Relaxed structures: R-3c LaCuO3(11-20) on I41md NbP(103)

3 cells of LaCuO3(11-20) on 5 of NbP(103), with [1-102] along [3-3-1]; the film is strained by +4.1% and −2.5% in the plane and −0.4% along its normal. The learned potential PET-MAD placed the film on the substrate, for up to three pairs of terminations. DFT then relaxed up to 6 Å on each side of the interface, with the rest of the substrate held and the rest of the film rigid, and the same atoms of each slab alone.

The interface (30 Cu, 30 La, 50 Nb, 90 O and 50 P atoms), relaxed in r2SCAN+rVV10:
250
Lattice="-5.0015 -7.5827 0 11.6701 -7.5827 0 0 0 38.4" pbc="T T F"
P 6.671 -14.83 6.514
P -1.665 -7.247 6.514
P 1.669 -7.247 6.514
P 5.003 -7.247 6.514
P 8.338 -7.247 6.514
Nb 5.003 -12.955 6.602
Nb -3.333 -5.372 6.602
Nb 0.001 -5.372 6.602
Nb 3.336 -5.372 6.602
Nb 6.67 -5.372 6.602
Nb -1.666 -9.62 7.008
Nb 1.669 -9.62 7.008
Nb 5.003 -9.62 7.008
Nb 8.337 -9.62 7.008
Nb 0.002 -2.038 7.008
P 3.336 -11.35 7.376
P 6.67 -11.35 7.376
P -1.666 -3.767 7.376
P 1.669 -3.767 7.376
P 5.003 -3.767 7.376
Nb -3.334 -7.454 8.607
Nb 0.001 -7.454 8.607
Nb 3.335 -7.454 8.607
Nb 6.669 -7.454 8.607
Nb 10.004 -7.454 8.607
Nb 1.668 -11.821 9.306
Nb 5.002 -11.821 9.306
Nb 8.337 -11.821 9.306
Nb 0.001 -4.239 9.306
Nb 3.335 -4.239 9.306
P -1.669 -9.255 9.372
P 1.666 -9.255 9.372
P 5 -9.255 9.372
P 8.334 -9.255 9.372
P -0.001 -1.672 9.372
P 6.668 -13.643 9.951
P -1.668 -6.06 9.951
P 1.666 -6.06 9.951
P 5.001 -6.06 9.951
P 8.335 -6.06 9.951
Nb 0 -9.668 11.207
Nb 3.334 -9.668 11.207
Nb 6.669 -9.668 11.207
Nb 10.003 -9.668 11.207
Nb 1.667 -2.085 11.207
Nb 5.002 -14.009 11.834
P 1.667 -11.476 11.838
P 5.002 -11.476 11.838
P 8.336 -11.476 11.838
Nb -3.334 -6.426 11.834
Nb 0 -6.426 11.834
Nb 3.334 -6.426 11.834
Nb 6.669 -6.426 11.834
P 0 -3.894 11.838
P 3.334 -3.894 11.838
P -1.667 -8.223 12.443
P -0.001 -0.64 12.45
P 1.677 -8.23 12.466
P 5.004 -8.232 12.499
P 8.319 -8.23 12.476
Nb 3.33 -11.838 13.72
Nb 6.676 -11.838 13.739
Nb -1.66 -4.264 13.711
Nb 1.663 -4.269 13.706
Nb 4.992 -4.271 13.718
P 4.986 -13.644 14.345
Nb -3.328 -8.629 14.335
Nb -0.011 -8.62 14.321
Nb 10.012 -8.607 14.331
P -3.321 -6.088 14.292
P 0.021 -6.084 14.316
P 3.321 -6.072 14.34
Nb 3.3 -8.606 14.393
Nb 6.684 -8.582 14.429
P 6.667 -6.066 14.366
P 1.638 -10.435 15.003
P 5.012 -10.395 15.014
P 8.354 -10.407 15.02
P 0.01 -2.841 14.981
P 3.311 -2.844 15.002
Nb -1.641 -6.514 16.134
Nb 6.724 -14.033 16.158
Nb 1.684 -6.498 16.185
Nb 8.308 -6.485 16.237
Nb 4.977 -6.333 16.27
P -0.042 -8.279 16.771
P -3.294 -8.226 16.828
P 10.132 -8.201 16.765
Nb 3.324 -10.769 16.908
P 3.448 -8.171 16.941
Nb -0.044 -10.789 16.992
Nb 6.696 -10.809 17.027
Nb 1.576 -3.166 16.978
Nb -1.645 -3.116 16.98
P 6.462 -8.232 17.075
P -3.219 -5.022 17.32
P 4.995 -12.575 17.375
P 0.008 -5.141 17.473
P 3.211 -4.978 17.57
P 6.657 -5.027 17.648
O 7.679 -7.693 18.036
O 2.457 -7.771 18.151
O 3.502 -10.281 18.714
O 9.728 -10.33 18.787
O -2.681 -5.459 18.759
O 1.05 -2.735 18.812
O 6.723 -10.882 18.899
O 0.029 -10.487 18.851
O 4.917 -12.839 18.962
O 0.174 -5.819 18.956
Cu 2.447 -5.801 19.746
Cu 0.335 -1.14 19.743
Cu 8.199 -9.93 19.881
Cu -1.319 -7.075 19.859
Cu 5.987 -4.681 19.867
Cu 4.374 -11.223 20.093
La 1.655 -9.17 20.241
La 5.03 -7.717 20.249
La 8.684 -6.922 20.247
La 7.183 -13.131 20.283
O -2.939 -7.954 20.261
La 3.041 -2.724 20.313
O 4.231 -5.475 20.361
La -0.648 -4.024 20.475
O 10.887 -7.502 20.671
O 7.151 -8.751 20.943
O -0.385 -8.416 21.096
O 6.837 -5.931 21.224
O 3.885 -9.787 21.268
O 2.574 -7.252 21.255
O 1.575 -4.651 21.251
O 8.864 -10.922 21.435
O 5.005 -12.238 21.537
O 0.674 -11.081 21.503
O -1.642 -5.977 21.553
O 0.478 -2.126 21.609
O 5.133 -7.646 22.543
O 7.396 -12.96 22.558
O 3.07 -2.722 22.607
Cu 5.624 -13.6 22.813
Cu -0.119 -9.709 22.784
Cu 3.428 -8.469 22.785
Cu 7.004 -7.196 22.756
O 8.916 -6.884 22.828
La 0.602 -6.601 22.826
Cu -2.449 -4.684 22.835
Cu 1.229 -3.428 22.83
La 2.729 -11.623 22.883
La 6.344 -10.368 22.901
La 10.069 -9.166 22.929
La -3.018 -7.842 22.851
La 4.144 -5.267 22.863
O 1.68 -9.16 23.017
O -0.616 -4.057 23.047
O 6.462 -14.91 23.942
O 4.262 -9.787 24.034
O -0.922 -8.354 23.992
O 2.004 -4.74 24.002
O 8.438 -10.951 24.061
O 6.275 -5.804 24.051
O 7.271 -8.435 24.21
O 5.222 -12.333 24.345
O 3.045 -7.235 24.259
O -2.134 -5.879 24.318
O 5.144 -3.346 24.315
O 0.862 -2.23 24.319
O 2.723 -11.626 25.26
O 9.947 -9.098 25.26
O 0.5 -6.571 25.26
La 7.448 -12.889 25.52
Cu 4.528 -10.993 25.538
Cu 8.141 -9.729 25.538
La 5.225 -7.834 25.52
Cu -1.306 -7.202 25.538
Cu 2.306 -5.938 25.538
Cu 5.918 -4.674 25.538
La 3.002 -2.779 25.52
Cu 0.083 -0.883 25.538
La 1.613 -9.098 25.557
La 8.837 -6.57 25.557
La -0.61 -4.043 25.557
O 6.338 -10.369 25.816
O -3.109 -7.841 25.816
O 4.115 -5.314 25.816
O 8.956 -11.065 26.762
O 3.719 -9.657 26.762
O -0.491 -8.538 26.762
O 10.944 -7.13 26.762
O 6.733 -6.01 26.762
O 1.496 -4.602 26.762
O 4.838 -12.181 27.087
O 0.604 -11.071 27.087
O 7.829 -8.544 27.087
O 2.615 -7.126 27.087
O -1.619 -6.016 27.087
O 0.392 -2.071 27.087
O 7.446 -12.886 28.013
O 5.223 -7.831 28.013
O 3.001 -2.776 28.013
Cu -0.187 -9.744 28.25
Cu 7.037 -7.216 28.25
Cu -2.41 -4.689 28.25
Cu 5.631 -13.506 28.252
La 2.724 -11.627 28.276
La 6.336 -10.364 28.3
La 9.948 -9.1 28.276
Cu 3.408 -8.451 28.252
La -3.111 -7.836 28.3
La 0.501 -6.572 28.276
La 4.113 -5.309 28.3
Cu 1.186 -3.396 28.252
O 1.613 -9.102 28.533
O 8.837 -6.574 28.533
O -0.61 -4.047 28.533
O 6.396 -14.83 29.326
O 8.506 -10.944 29.327
O 4.173 -9.775 29.326
O -0.941 -8.416 29.327
O 6.283 -5.889 29.327
O 1.95 -4.72 29.326
O 5.24 -12.272 29.942
O 3.017 -7.217 29.942
O 0.794 -2.162 29.942
O 7.427 -8.45 29.955
O -2.02 -5.922 29.955
O 5.204 -3.394 29.955
O 2.726 -11.636 30.767
O 9.95 -9.109 30.767
O 0.503 -6.581 30.767
La 7.44 -12.89 30.992
Cu 4.49 -10.862 31.009
Cu 8.174 -9.862 31.015
La 1.602 -9.093 30.965
La 5.217 -7.835 30.992
Cu -1.273 -7.334 31.015
La 8.827 -6.566 30.965
Cu 2.267 -5.807 31.009
Cu 5.951 -4.806 31.015
La -0.621 -4.038 30.965
La 2.994 -2.78 30.992
Cu 0.044 -0.751 31.009
O 6.334 -10.368 31.274
O -3.113 -7.841 31.274
O 4.111 -5.313 31.274
O 5.978 -14.468 31.95
O 3.756 -9.413 31.95
O 1.533 -4.358 31.95
O 8.901 -11.314 31.954
O -0.547 -8.786 31.954
O 6.678 -6.259 31.954

The strained slab of R-3c LaCuO3(11-20) alone (30 Cu, 30 La and 90 O atoms), relaxed in r2SCAN+rVV10:
150
Lattice="-5.0015 -7.5827 0 11.6701 -7.5827 0 0 0 25.92" pbc="T T F"
O 5.251 -12.58 6.544
O 0.175 -10.709 6.545
O 7.4 -8.181 6.545
O 3.027 -7.525 6.544
O -2.048 -5.653 6.545
O 0.804 -2.469 6.544
O 2.686 -11.484 7.41
O 9.911 -8.957 7.41
O 0.463 -6.427 7.412
La 7.471 -12.865 7.54
Cu 4.599 -11.116 7.48
Cu 8.12 -9.619 7.471
La 1.662 -9.134 7.546
La 5.248 -7.81 7.54
Cu -1.328 -7.091 7.471
La 8.886 -6.606 7.546
Cu 2.376 -6.061 7.479
Cu 5.897 -4.564 7.471
La -0.561 -4.078 7.546
La 3.025 -2.754 7.54
Cu 0.153 -1.006 7.479
O 6.406 -10.461 7.694
O -3.041 -7.933 7.694
O 4.185 -5.408 7.693
O 8.886 -11.013 8.549
O -0.561 -8.486 8.548
O 6.664 -5.958 8.549
O 6.201 -14.724 8.567
O 3.978 -9.67 8.566
O 1.758 -4.614 8.566
O 4.898 -12.218 9.182
O 0.449 -11.066 9.183
O 7.673 -8.538 9.183
O 2.675 -7.163 9.182
O -1.775 -6.011 9.183
O 0.452 -2.108 9.182
O 7.404 -12.795 10.028
O 5.182 -7.74 10.028
O 2.958 -2.684 10.028
La 2.703 -11.615 10.166
La 6.319 -10.367 10.208
La 9.927 -9.087 10.166
La -3.128 -7.839 10.208
La 0.479 -6.559 10.165
La 4.096 -5.312 10.207
Cu 5.652 -13.526 10.27
Cu -0.211 -9.705 10.266
Cu 3.429 -8.471 10.27
Cu 7.013 -7.177 10.266
Cu -2.434 -4.65 10.266
Cu 1.207 -3.416 10.27
O 1.654 -9.171 10.434
O 8.879 -6.644 10.434
O -0.568 -4.117 10.434
O 6.449 -14.853 11.41
O 8.486 -10.869 11.4
O 4.226 -9.798 11.41
O -0.962 -8.341 11.4
O 6.262 -5.814 11.4
O 2.003 -4.743 11.41
O 5.282 -12.349 11.816
O 0.108 -10.878 11.812
O 7.332 -8.351 11.812
O 3.059 -7.293 11.816
O -2.115 -5.823 11.812
O 0.836 -2.238 11.816
O 2.713 -11.609 12.671
O 9.937 -9.081 12.671
O 0.49 -6.554 12.671
La 7.437 -12.872 12.931
Cu 4.518 -10.976 12.948
Cu 8.131 -9.712 12.949
La 5.215 -7.817 12.931
Cu -1.316 -7.184 12.949
Cu 2.295 -5.921 12.948
Cu 5.908 -4.657 12.949
La 2.992 -2.762 12.931
Cu 0.072 -0.866 12.948
La 1.603 -9.08 12.968
La 8.827 -6.553 12.968
La -0.62 -4.025 12.968
O 6.328 -10.351 13.226
O -3.119 -7.824 13.226
O 4.105 -5.296 13.226
O 8.946 -11.048 14.173
O 3.709 -9.64 14.173
O -0.502 -8.521 14.173
O 10.934 -7.112 14.173
O 6.723 -5.993 14.173
O 1.486 -4.585 14.173
O 4.828 -12.164 14.498
O 0.594 -11.054 14.498
O 7.818 -8.527 14.498
O 2.605 -7.108 14.498
O -1.629 -5.999 14.498
O 0.382 -2.053 14.498
O 7.436 -12.869 15.424
O 5.213 -7.814 15.424
O 2.99 -2.758 15.424
Cu 5.621 -13.489 15.662
La 2.713 -11.61 15.687
La 6.326 -10.346 15.711
Cu -0.197 -9.727 15.66
La 9.938 -9.082 15.687
Cu 3.398 -8.434 15.662
La -3.121 -7.819 15.711
Cu 7.027 -7.199 15.66
La 0.491 -6.555 15.687
La 4.103 -5.291 15.711
Cu -2.42 -4.672 15.66
Cu 1.175 -3.379 15.662
O 1.602 -9.085 15.944
O 8.827 -6.557 15.944
O -0.62 -4.029 15.944
O 6.386 -14.812 16.737
O 8.496 -10.927 16.738
O 4.163 -9.757 16.737
O -0.951 -8.399 16.738
O 6.273 -5.872 16.738
O 1.94 -4.702 16.737
O 5.23 -12.255 17.353
O 7.417 -8.432 17.365
O 3.007 -7.2 17.353
O -2.031 -5.905 17.365
O 5.194 -3.377 17.365
O 0.784 -2.145 17.353
O 2.716 -11.619 18.178
O 9.94 -9.092 18.178
O 0.493 -6.564 18.178
La 7.43 -12.873 18.403
Cu 4.479 -10.845 18.419
Cu 8.164 -9.844 18.425
La 1.592 -9.076 18.376
La 5.207 -7.818 18.403
Cu -1.283 -7.317 18.425
La 8.816 -6.549 18.376
Cu 2.257 -5.789 18.419
Cu 5.941 -4.789 18.425
La -0.631 -4.021 18.376
La 2.984 -2.763 18.403
Cu 0.034 -0.734 18.419
O 6.324 -10.351 18.685
O -3.123 -7.824 18.685
O 4.101 -5.296 18.685
O 5.968 -14.451 19.361
O 8.89 -11.297 19.365
O 3.745 -9.396 19.361
O -0.557 -8.769 19.365
O 6.668 -6.242 19.365
O 1.522 -4.341 19.361

The interface (30 Cu, 30 La, 50 Nb, 90 O and 50 P atoms), relaxed in r2SCAN+rVV10:
250
Lattice="-5.0015 -7.5827 0 11.6701 -7.5827 0 0 0 38.4" pbc="T T F"
P 6.671 -14.83 6.529
P -1.665 -7.247 6.529
P 1.669 -7.247 6.529
P 5.003 -7.247 6.529
P 8.338 -7.247 6.529
Nb 5.003 -12.955 6.617
Nb -3.333 -5.372 6.617
Nb 0.001 -5.372 6.617
Nb 3.336 -5.372 6.617
Nb 6.67 -5.372 6.617
Nb -1.666 -9.62 7.023
Nb 1.669 -9.62 7.023
Nb 5.003 -9.62 7.023
Nb 8.337 -9.62 7.023
Nb 0.002 -2.038 7.023
P 3.336 -11.35 7.391
P 6.67 -11.35 7.391
P -1.666 -3.767 7.391
P 1.669 -3.767 7.391
P 5.003 -3.767 7.391
Nb -3.334 -7.454 8.623
Nb 0.001 -7.454 8.623
Nb 3.335 -7.454 8.623
Nb 6.669 -7.454 8.623
Nb 10.004 -7.454 8.623
Nb 1.668 -11.821 9.321
Nb 5.002 -11.821 9.321
Nb 8.337 -11.821 9.321
Nb 0.001 -4.239 9.321
Nb 3.335 -4.239 9.321
P -1.669 -9.255 9.387
P 1.666 -9.255 9.387
P 5 -9.255 9.387
P 8.334 -9.255 9.387
P -0.001 -1.672 9.387
P 6.668 -13.643 9.967
P -1.668 -6.06 9.967
P 1.666 -6.06 9.967
P 5.001 -6.06 9.967
P 8.335 -6.06 9.967
Nb 0 -9.668 11.223
Nb 3.334 -9.668 11.223
Nb 6.669 -9.668 11.223
Nb 10.003 -9.668 11.223
Nb 1.667 -2.085 11.223
Nb 5.002 -14.009 11.849
Nb -3.334 -6.426 11.849
Nb 0 -6.426 11.849
Nb 3.334 -6.426 11.849
Nb 6.669 -6.426 11.849
P 1.667 -11.476 11.854
P 5.002 -11.476 11.854
P 8.336 -11.476 11.854
P 0 -3.894 11.854
P 3.334 -3.894 11.854
P 5.007 -8.211 12.446
P -1.658 -8.234 12.497
P 1.653 -8.225 12.479
P 8.335 -8.221 12.461
P -0.001 -0.65 12.478
Nb 3.313 -11.837 13.738
Nb 6.655 -11.849 13.727
Nb -1.671 -4.279 13.728
Nb 1.679 -4.264 13.757
Nb 5.011 -4.245 13.768
P 4.98 -13.669 14.313
Nb 3.343 -8.598 14.301
Nb 6.676 -8.609 14.335
P -3.373 -6.084 14.33
P 0.023 -6.078 14.348
Nb -3.337 -8.635 14.382
Nb 0.019 -8.594 14.414
Nb 9.994 -8.62 14.354
P 3.372 -6.061 14.425
P 6.625 -6.084 14.379
P 5.002 -10.402 14.998
P 8.328 -10.437 14.999
P 0.003 -2.864 15.029
P 1.657 -10.392 15.063
P 3.312 -2.832 15.065
Nb 6.638 -14.024 16.212
Nb 8.344 -6.513 16.18
Nb -1.72 -6.384 16.173
Nb 1.653 -6.488 16.275
Nb 5.035 -6.519 16.489
P 3.325 -8.275 16.677
P 6.778 -8.347 16.811
P -3.344 -8.114 16.785
P 10.027 -8.24 16.857
Nb -0.043 -10.761 17.033
Nb 6.653 -10.833 16.98
P -0.236 -8.216 17.005
Nb 1.583 -3.268 17.034
Nb -1.684 -3.203 16.974
Nb 3.474 -10.659 17.127
P 4.956 -12.637 17.34
P 6.804 -4.836 17.28
P -0.087 -5.089 17.427
P 8.296 -12.677 17.59
P 3.261 -4.975 17.564
O 0.909 -7.694 18.066
O 1.765 -1.453 18.101
O 4.978 -6.735 18.464
O 7.268 -4.789 18.829
O -1.411 -2.842 18.777
O 6.551 -10.716 18.881
O 0.269 -10.408 18.863
O 3.805 -10.101 18.899
O 1.249 -3.799 19.024
Cu -0.189 -5.006 19.697
O 6.131 -14.67 19.824
Cu 5.654 -9.317 19.841
Cu -3.648 -6.381 19.775
Cu 3.078 -4.161 19.752
Cu 9.374 -7.782 19.904
Cu 1.858 -10.716 19.963
La 2.849 -7.343 19.962
O 7.632 -8.488 20.134
La -0.817 -8.309 20.149
O -1.76 -6.007 20.082
La 5.055 -12.325 20.322
La 8.511 -10.816 20.342
La 6.421 -6.409 20.297
La 0.451 -1.892 20.313
O 4.794 -8.081 21.026
O 0.886 -6.555 21.036
O 1.484 -9.239 21.097
O 3.893 -5.319 21.062
O 2.853 -2.723 21.066
O 7.28 -12.739 21.263
O 2.949 -11.489 21.31
O -3.246 -7.705 21.329
O 10.018 -9.069 21.382
O 8.808 -6.541 21.422
O -0.43 -4.09 21.426
O 6.092 -10.32 21.541
O -0.81 -8.28 22.457
O 6.264 -5.789 22.539
Cu 1.018 -7.768 22.63
Cu 3.161 -12.813 22.747
O 8.619 -10.868 22.695
Cu -2.569 -9.036 22.68
Cu 4.543 -6.545 22.683
La -1.912 -5.868 22.722
La 1.698 -4.655 22.719
La 6.191 -14.712 22.767
Cu 6.831 -11.594 22.8
La 0.284 -10.952 22.82
La 3.926 -9.683 22.793
Cu -1.21 -2.721 22.785
O 5.054 -12.329 22.936
La 7.593 -8.449 22.884
O 2.838 -7.293 22.88
O 0.617 -2.08 22.881
O 7.647 -12.923 23.946
O 5.439 -7.854 23.937
O 0.221 -6.371 23.919
O 3.205 -2.77 23.921
O 2.408 -11.497 23.977
O 9.697 -8.942 24.015
O 1.252 -9 24.126
O 4.15 -5.263 24.142
O 6.443 -10.387 24.229
O -2.984 -7.806 24.161
O 8.471 -6.468 24.21
O -0.904 -3.896 24.239
O 6.122 -14.72 25.169
O 3.899 -9.665 25.169
O 1.676 -4.61 25.169
La 8.624 -10.928 25.429
Cu 2.093 -10.296 25.447
Cu 5.704 -9.032 25.446
La -0.824 -8.4 25.429
Cu 9.317 -7.768 25.447
Cu -3.743 -6.505 25.446
La 6.401 -5.873 25.429
Cu -0.13 -5.241 25.447
Cu 3.482 -3.977 25.446
La 5.012 -12.192 25.466
La 2.789 -7.137 25.466
La 0.566 -2.082 25.466
O 0.29 -10.935 25.725
O 7.514 -8.408 25.725
O -1.933 -5.88 25.725
O 7.118 -12.751 26.671
O 2.908 -11.632 26.671
O 10.132 -9.104 26.671
O 4.895 -7.696 26.671
O 0.685 -6.577 26.671
O 2.673 -2.641 26.671
O 6.031 -10.224 26.871
O -3.416 -7.697 26.871
O 3.808 -5.169 26.871
O 1.861 -9.09 26.985
O 9.086 -6.563 26.985
O -0.362 -4.035 26.985
O 8.723 -11.097 27.914
O -0.725 -8.57 27.914
O 6.5 -6.042 27.914
Cu 3.257 -12.856 28.142
Cu 6.847 -11.574 28.118
Cu -2.601 -9.046 28.118
Cu 1.034 -7.801 28.142
Cu 4.624 -6.519 28.118
Cu -1.189 -2.746 28.142
La 6.158 -14.718 28.207
La 0.303 -10.898 28.22
La 3.935 -9.663 28.207
La 7.527 -8.37 28.22
La -1.92 -5.843 28.22
La 1.712 -4.608 28.207
O 5.017 -12.111 28.414
O 2.794 -7.056 28.414
O 0.571 -2.001 28.414
O 2.476 -11.569 29.247
O 9.701 -9.041 29.247
O 0.253 -6.514 29.247
O 6.588 -10.291 29.396
O -2.86 -7.763 29.396
O 4.365 -5.236 29.396
O 7.527 -12.919 29.625
O 5.304 -7.864 29.625
O 3.082 -2.809 29.625
O 1.52 -9.008 29.806
O 8.745 -6.48 29.806
O -0.703 -3.953 29.806
O 6.197 -14.804 30.721
O 3.974 -9.749 30.721
O 1.752 -4.694 30.721
La 8.575 -10.902 30.844
La -0.873 -8.375 30.844
La 6.352 -5.847 30.844
La 4.915 -12.092 30.881
Cu 2.144 -10.404 30.928
Cu 5.828 -9.163 30.925
Cu 9.368 -7.877 30.928
La 2.692 -7.037 30.881
Cu -3.619 -6.635 30.925
Cu -0.079 -5.349 30.928
Cu 3.605 -4.107 30.925
La 0.469 -1.982 30.881
O 0.243 -10.727 31.035
O 7.467 -8.2 31.035
O -1.98 -5.672 31.035
O 2.777 -11.898 31.863
O 6.416 -10.655 31.924
O 10.002 -9.371 31.863
O -3.032 -8.127 31.924
O 0.554 -6.843 31.863
O 4.193 -5.6 31.924

The strained slab of R-3c LaCuO3(11-20) alone (30 Cu, 30 La and 90 O atoms), relaxed in r2SCAN+rVV10:
150
Lattice="-5.0015 -7.5827 0 11.6701 -7.5827 0 0 0 26.88" pbc="T T F"
O 2.819 -11.913 6.949
O 10.043 -9.385 6.949
O 0.596 -6.857 6.949
O 6.379 -10.662 7.003
O -3.068 -8.135 7.003
O 4.157 -5.607 7.003
Cu 2.206 -10.456 7.939
Cu 5.767 -9.18 7.936
Cu 9.43 -7.929 7.939
Cu -3.68 -6.653 7.936
Cu -0.017 -5.401 7.939
Cu 3.544 -4.125 7.936
O 6.094 -14.595 7.952
La 4.956 -12.18 8.047
La 8.539 -10.854 7.995
O 3.871 -9.539 7.951
La -0.908 -8.326 7.995
La 2.733 -7.125 8.046
La 6.317 -5.799 7.995
O 1.649 -4.484 7.952
La 0.51 -2.07 8.046
O 7.596 -8.548 8.122
O -1.852 -6.021 8.122
O 5.373 -3.493 8.122
O 7.433 -12.837 9.068
O 5.21 -7.782 9.069
O 2.987 -2.727 9.068
O 1.62 -9.153 9.198
O 8.844 -6.625 9.198
O -0.603 -4.097 9.198
O 2.941 -11.585 9.492
O 10.165 -9.057 9.492
O 0.718 -6.529 9.492
O 6.091 -10.351 9.632
O -3.356 -7.824 9.632
O 3.868 -5.296 9.632
O 8.577 -10.809 10.496
O -0.87 -8.281 10.496
O 6.354 -5.754 10.496
La 6.131 -14.698 10.649
La 0.302 -10.928 10.642
La 3.908 -9.643 10.649
La 7.527 -8.4 10.642
La -1.92 -5.873 10.642
La 1.686 -4.588 10.649
Cu 3.212 -12.846 10.766
Cu 6.85 -11.602 10.756
Cu -2.597 -9.074 10.756
Cu 0.989 -7.791 10.766
Cu 4.627 -6.547 10.756
Cu -1.234 -2.736 10.766
O 5.109 -12.407 10.934
O 2.886 -7.351 10.934
O 0.663 -2.296 10.934
O 7.685 -12.875 11.905
O 5.462 -7.819 11.905
O 3.239 -2.764 11.905
O 2.434 -11.493 12.035
O 9.658 -8.965 12.035
O 0.211 -6.437 12.035
O 1.237 -9.006 12.175
O 8.461 -6.479 12.175
O -0.986 -3.951 12.175
O 6.421 -10.373 12.264
O -3.026 -7.846 12.264
O 4.198 -5.318 12.264
O 6.116 -14.724 13.156
O 3.894 -9.669 13.156
O 1.671 -4.614 13.156
La 8.618 -10.932 13.416
Cu 2.087 -10.3 13.434
Cu 5.699 -9.036 13.433
La -0.829 -8.405 13.416
Cu 9.312 -7.772 13.434
Cu -3.748 -6.509 13.433
La 6.395 -5.877 13.416
Cu -0.136 -5.245 13.434
Cu 3.476 -3.981 13.433
La 5.006 -12.196 13.453
La 2.783 -7.141 13.453
La 0.56 -2.086 13.453
O 0.285 -10.939 13.712
O 7.509 -8.412 13.712
O -1.938 -5.884 13.712
O 7.113 -12.755 14.658
O 2.902 -11.636 14.658
O 10.126 -9.108 14.658
O 4.89 -7.7 14.658
O 0.679 -6.581 14.658
O 2.667 -2.645 14.658
O 6.026 -10.228 14.858
O -3.421 -7.7 14.858
O 3.803 -5.173 14.858
O 1.856 -9.094 14.972
O 9.08 -6.567 14.972
O -0.367 -4.039 14.972
O 8.717 -11.101 15.901
O -0.73 -8.574 15.901
O 6.494 -6.046 15.901
Cu 3.251 -12.86 16.129
Cu 6.841 -11.578 16.105
Cu -2.606 -9.05 16.105
Cu 1.028 -7.805 16.129
Cu 4.618 -6.523 16.105
Cu -1.195 -2.75 16.129
La 6.152 -14.722 16.194
La 0.298 -10.902 16.207
La 3.929 -9.667 16.194
La 7.522 -8.374 16.207
La -1.925 -5.847 16.207
La 1.707 -4.612 16.194
O 5.011 -12.115 16.401
O 2.788 -7.06 16.401
O 0.566 -2.005 16.401
O 2.471 -11.573 17.234
O 9.695 -9.045 17.234
O 0.248 -6.518 17.234
O 6.582 -10.295 17.383
O -2.865 -7.767 17.383
O 4.359 -5.24 17.383
O 7.522 -12.923 17.612
O 5.299 -7.868 17.612
O 3.076 -2.813 17.612
O 1.515 -9.012 17.794
O 8.739 -6.484 17.794
O -0.708 -3.956 17.794
O 6.192 -14.808 18.708
O 3.969 -9.753 18.708
O 1.746 -4.698 18.708
La 8.569 -10.906 18.831
La -0.878 -8.379 18.831
La 6.346 -5.851 18.831
La 4.909 -12.096 18.869
Cu 2.138 -10.408 18.915
Cu 5.823 -9.167 18.912
Cu 9.363 -7.881 18.915
La 2.686 -7.041 18.869
Cu -3.625 -6.639 18.912
Cu -0.085 -5.353 18.915
Cu 3.6 -4.112 18.912
La 0.464 -1.986 18.869
O 0.237 -10.731 19.023
O 7.462 -8.204 19.023
O -1.985 -5.676 19.023
O 2.772 -11.902 19.85
O 6.41 -10.659 19.911
O 9.996 -9.375 19.85
O -3.037 -8.131 19.911
O 0.549 -6.847 19.85
O 4.187 -5.604 19.911
